Relaxed surfaces of TaN (P-6m2)

Miller indices refer to the conventional cell with roughly a = 2.9 Å, c = 2.9 Å. A slab's termination, or an adsorbate's site, needn't be the most stable one. Unless it was free, the lattice is the bulk crystal's, which may come from another functional.

A (0001) slab (10 N and 10 Ta atoms), relaxed in r2SCAN:
20
Lattice="2.9361 0 0 0 5.0855 0 0 0 29.3229" pbc="T T F"
N 1.468 4.135 7.762
Ta 0 5.08 8.802
Ta 1.468 2.563 8.897
N 0 1.714 10.364
N 1.468 4.248 10.379
Ta 0 0.014 11.773
Ta 1.468 2.551 11.778
N 0 1.705 13.225
N 1.468 4.251 13.221
Ta 0 0.011 14.66
Ta 1.468 2.554 14.663
N 0 1.708 16.102
N 1.468 4.248 16.098
Ta 0 0.008 17.545
Ta 1.468 2.557 17.55
N 0 1.705 18.944
N 1.468 4.257 18.959
Ta 0 0.02 20.426
Ta 1.468 2.537 20.521
N 0 1.592 21.561

A (20-23) slab (15 N and 15 Ta atoms), relaxed in r2SCAN with the first 12 atoms held:
30
Lattice="2.9361 0 0 1.4681 9.5642 0 0 0 26.2757" pbc="T T F"
Ta 1.468 7.248 11.157
N 1.468 9.47 11.285
Ta 1.468 1.452 11.924
N 1.468 3.674 12.051
Ta 2.936 5.22 12.69
N 2.936 7.442 12.818
Ta 1.468 8.988 13.457
N 2.936 1.646 13.585
Ta 1.468 3.192 14.224
N 1.468 5.414 14.352
Ta 2.936 6.96 14.991
N 2.936 9.182 15.119
N 1.468 0.779 7.442
Ta 2.936 1.806 8.097
N 2.936 4.13 8.331
Ta 1.468 5.484 8.889
N 1.468 7.713 9.091
Ta 2.936 9.194 9.527
N 1.468 1.982 9.827
Ta 2.936 3.506 10.412
N 2.936 5.711 10.533
Ta 2.936 1.155 15.781
N 2.936 3.363 15.905
Ta 1.468 4.921 16.502
N 1.468 7.127 16.649
Ta 2.936 8.692 17.346
N 1.468 1.359 17.368
Ta 2.936 2.923 18.026
N 2.936 5.081 18.084
Ta 1.468 6.668 18.714

A (22-41) slab (30 N and 30 Ta atoms), relaxed in r2SCAN with the first 22 atoms held:
60
Lattice="6.4733 0 0 2.4781 9.3535 0 0 0 25.5704" pbc="T T F"
N 5.761 3.382 11.007
N 3.764 8.059 11.007
Ta 1.905 0.814 11.362
Ta 6.381 5.49 11.362
N 1.859 4.481 11.718
N 6.334 9.157 11.718
Ta 4.476 1.912 12.074
Ta 2.478 6.589 12.074
N 6.427 0.902 12.43
N 4.429 5.579 12.43
Ta 7.047 3.01 12.785
Ta 5.049 7.687 12.785
N 2.524 2 13.141
N 7 6.677 13.141
Ta 3.144 4.108 13.497
Ta 7.62 8.785 13.497
N 5.095 3.098 13.852
N 3.098 7.775 13.852
Ta 1.239 0.529 14.208
Ta 5.715 5.206 14.208
N 1.193 4.196 14.564
N 5.668 8.873 14.564
N 8.263 7.166 7.588
Ta 8.77 8.97 7.845
Ta 4.487 4.504 7.957
N 6.339 3.755 8.304
N 4.264 8.462 8.285
Ta 7.034 5.722 8.508
Ta 2.504 1.003 8.558
N 4.541 0.197 8.873
N 2.569 4.794 8.923
Ta 5.149 2.223 9.239
Ta 3.14 6.839 9.245
N 5.096 5.868 9.54
N 0.642 1.211 9.573
Ta 1.249 3.301 9.879
Ta 5.694 7.993 9.886
N 3.197 2.282 10.279
N 7.654 6.953 10.308
Ta 8.273 9.083 10.646
Ta 3.8 4.395 10.674
Ta 3.801 1.642 14.925
Ta 1.827 6.32 14.9
N 5.773 0.613 15.259
N 3.761 5.298 15.295
Ta 6.371 2.733 15.658
Ta 4.381 7.42 15.707
N 1.811 1.72 16.01
N 6.343 6.396 16.023
Ta 2.449 3.837 16.325
Ta 6.988 8.479 16.338
N 2.399 7.494 16.643
N 4.331 2.866 16.689
Ta 0.629 0.228 17.041
Ta 5.146 4.876 17.024
N 6.998 4.029 17.24
N 5.016 8.79 17.31
Ta 7.731 5.908 17.624
Ta 3.527 1.197 17.718
N 5.199 0.333 17.978

A (21-32) slab (30 N and 30 Ta atoms), relaxed in r2SCAN with the first 24 atoms held:
60
Lattice="6.5425 0 0 -0.0917 8.2315 0 0 0 26.8967" pbc="T T F"
Ta 6.497 0.974 11.449
Ta 6.451 5.09 11.449
N 4.497 4.057 11.715
N 4.451 8.173 11.715
Ta 3.861 1.992 12.249
Ta 3.815 6.108 12.249
N 1.908 0.959 12.515
N 1.862 5.075 12.515
Ta 1.226 3.01 13.048
Ta 1.18 7.126 13.048
N 5.815 1.977 13.315
N 5.769 6.093 13.315
Ta 5.133 4.028 13.848
Ta 5.087 8.143 13.848
N 3.18 2.995 14.115
N 3.134 7.111 14.115
Ta 2.544 0.93 14.648
Ta 2.498 5.046 14.648
N 0.544 4.013 14.915
N 0.498 8.129 14.915
Ta 6.451 1.948 15.448
Ta 6.405 6.064 15.448
N 4.497 0.915 15.714
N 4.451 5.031 15.714
Ta 0.003 8.109 7.571
N 4.658 7.464 7.671
N 4.545 3.017 7.875
Ta 3.944 4.796 8.221
Ta 3.852 0.979 8.278
N 1.928 0.038 8.615
N 2.021 4.224 8.555
Ta 1.307 2.112 8.94
Ta 1.179 6.134 9.069
N 5.931 1.009 9.316
N 5.789 5.168 9.385
Ta 5.118 7.173 9.835
Ta 5.22 3.034 9.856
N 3.241 2.006 10.124
N 3.176 6.151 10.099
Ta 2.555 4.091 10.645
Ta 2.485 8.191 10.642
N 0.603 3.062 10.913
N 0.543 7.146 10.915
Ta 3.836 2.969 16.255
Ta 3.755 7.084 16.252
N 1.885 1.92 16.523
N 1.815 6.039 16.527
Ta 1.187 3.984 17.02
Ta 1.083 8.09 17.08
N 5.672 7.031 17.247
N 5.778 2.917 17.334
Ta 5.153 0.847 17.876
Ta 5.072 5.053 17.871
N 3.11 3.967 18.001
N 3.008 8.005 18.112
Ta 2.483 1.911 18.587
Ta 2.485 5.998 18.58
N 0.532 0.998 18.751
N 0.5 4.845 18.89
Ta 0.052 2.95 19.334

A (22-41) slab (30 N and 30 Ta atoms), relaxed in r2SCAN:
60
Lattice="5.0855 0 0 0 11.906 0 0 0 25.5704" pbc="T T F"
N 1.762 1.331 7.592
Ta 0.297 2.494 7.848
Ta 2.677 8.702 7.954
N 1.515 4.102 8.295
N 4.124 10.097 8.308
Ta 2.592 11.506 8.494
Ta 0.056 5.517 8.569
N 4.226 1.103 8.924
N 1.595 7.046 8.878
Ta 5.048 8.392 9.246
Ta 2.574 2.432 9.256
N 1.692 9.797 9.54
N 4.212 3.855 9.573
Ta 2.521 5.236 9.868
Ta 5.066 11.185 9.897
N 1.706 0.675 10.304
N 4.215 6.63 10.282
Ta 5.08 2.072 10.664
Ta 2.507 8.015 10.661
N 1.703 3.478 11.026
N 4.236 9.427 11.028
Ta 2.533 10.824 11.349
Ta 5.068 4.875 11.355
N 4.239 0.307 11.713
N 1.68 6.258 11.715
Ta 2.546 1.71 12.077
Ta 5.065 7.66 12.083
N 4.232 3.118 12.435
N 1.681 9.066 12.429
Ta 2.535 4.507 12.786
Ta 5.078 10.456 12.784
N 4.224 5.897 13.142
N 1.69 11.845 13.136
Ta 0.003 1.346 13.493
Ta 2.522 7.303 13.488
N 1.696 2.75 13.857
N 4.223 8.705 13.856
Ta 5.076 4.139 14.222
Ta 2.525 10.088 14.216
N 1.693 5.536 14.543
N 4.246 11.485 14.545
Ta 2.537 0.984 14.907
Ta 5.05 6.948 14.909
N 4.248 2.381 15.266
N 1.673 8.333 15.288
Ta 2.524 3.778 15.673
Ta 5.064 9.727 15.703
N 4.235 5.166 16.031
N 1.669 11.107 15.997
Ta 0.031 0.624 16.314
Ta 2.505 6.571 16.324
N 1.683 1.954 16.647
N 4.138 7.917 16.692
Ta 2.599 9.446 17.001
Ta 0.049 3.456 17.077
N 1.581 4.866 17.263
N 4.058 10.861 17.276
Ta 0.134 6.261 17.616
Ta 2.839 0.563 17.723
N 4.305 1.726 17.979

A (22-41) slab (15 N and 15 Ta atoms), relaxed in r2SCAN with the first 12 atoms held:
30
Lattice="5.0855 0 0 2.5428 5.953 0 0 0 25.2147" pbc="T T F"
Ta 5.086 2.071 10.651
N 1.695 3.469 11.007
Ta 5.086 4.867 11.362
N 4.238 0.312 11.718
Ta 2.543 1.709 12.074
N 4.238 3.107 12.43
Ta 2.543 4.505 12.785
N 4.238 5.903 13.141
Ta 5.086 1.347 13.497
N 1.695 2.745 13.852
Ta 5.086 4.143 14.208
N 6.781 5.541 14.564
N 1.734 1.331 7.612
Ta 5.361 2.547 7.862
N 6.63 4.119 8.291
Ta 5.124 5.561 8.523
N 4.216 1.087 8.927
Ta 2.567 2.429 9.238
N 4.211 3.86 9.532
Ta 2.518 5.226 9.898
N 1.709 0.661 10.305
Ta 2.526 0.997 14.905
N 4.233 2.376 15.287
Ta 2.543 3.772 15.696
N 4.251 5.181 16.015
Ta 5.074 0.62 16.323
N 1.629 1.974 16.69
Ta 5.163 3.487 17.03
N 6.674 4.876 17.263
Ta 2.704 0.322 17.62

A (21-31) slab (15 N and 15 Ta atoms), relaxed in r2SCAN with the first 12 atoms held:
30
Lattice="4.116 0 0 -1.1201 5.7384 0 0 0 28.425" pbc="T T F"
N 3.032 1.265 11.857
Ta 2.996 3.485 12.009
N 0.938 3.109 12.769
Ta 0.901 5.33 12.921
N 2.959 4.954 13.681
Ta -0.073 1.436 13.833
N 1.985 1.06 14.592
Ta 1.949 3.28 14.744
N -0.109 2.905 15.504
Ta -0.146 5.125 15.656
N 1.912 4.75 16.416
Ta 2.996 1.231 16.568
Ta 2.932 5.65 7.607
N 0.924 5.437 8.273
Ta 2.018 1.804 8.355
N -0.038 1.46 9.09
Ta -0.06 3.731 9.23
N 2.013 3.317 10.021
Ta 1.942 5.53 10.215
N -0.113 5.162 10.961
Ta 0.973 1.653 11.083
N 0.937 0.843 17.313
Ta 0.885 3.078 17.486
N 2.959 2.698 18.226
Ta 2.903 4.949 18.407
N 0.762 4.52 19.119
Ta 2.002 1.018 19.338
N -0.072 0.747 19.862
Ta 0.057 2.751 20.23
N 1.973 2.497 20.768

A (11-21) slab (24 N and 24 Ta atoms), relaxed in r2SCAN:
48
Lattice="5.0855 0 0 0 6.4733 0 0 0 30.6004" pbc="T T F"
Ta 4.898 0.107 7.595
N 0.77 1.831 8.133
N 3.496 5.239 8.231
Ta 5.047 3.87 8.715
Ta 2.551 0.73 8.776
N 0.836 5.813 9.372
N 3.426 2.584 9.491
Ta 2.56 4.558 10.012
Ta 0.005 1.328 10.099
N 3.376 0.042 10.723
N 0.867 3.285 10.705
Ta 2.561 2.008 11.387
Ta 0.009 5.218 11.354
N 0.853 0.697 12.036
N 3.399 3.95 12.027
Ta 0.013 2.667 12.689
Ta 2.549 5.896 12.672
N 3.402 1.373 13.341
N 0.86 4.617 13.335
Ta 0.012 0.09 13.989
Ta 2.554 3.331 13.993
N 0.858 2.043 14.647
N 3.403 5.281 14.643
Ta 2.554 0.757 15.298
Ta 0.011 3.997 15.302
N 3.401 2.711 15.953
N 0.86 5.946 15.957
Ta 0.012 1.422 16.608
Ta 2.554 4.663 16.612
N 3.403 0.137 17.266
N 0.859 3.381 17.259
Ta 2.556 2.087 17.911
Ta 0.006 5.331 17.928
N 0.856 0.804 18.574
N 3.395 4.056 18.564
Ta 0.019 2.746 19.214
Ta 2.552 6.009 19.246
N 3.41 1.469 19.895
N 0.833 4.712 19.877
Ta 2.547 3.426 20.502
Ta 0.017 0.196 20.588
N 0.883 2.17 21.11
N 3.379 5.415 21.228
Ta 0.008 4.024 21.825
Ta 2.504 0.884 21.885
N 0.954 5.989 22.37
N 3.313 2.923 22.468
Ta 2.355 4.647 23.006
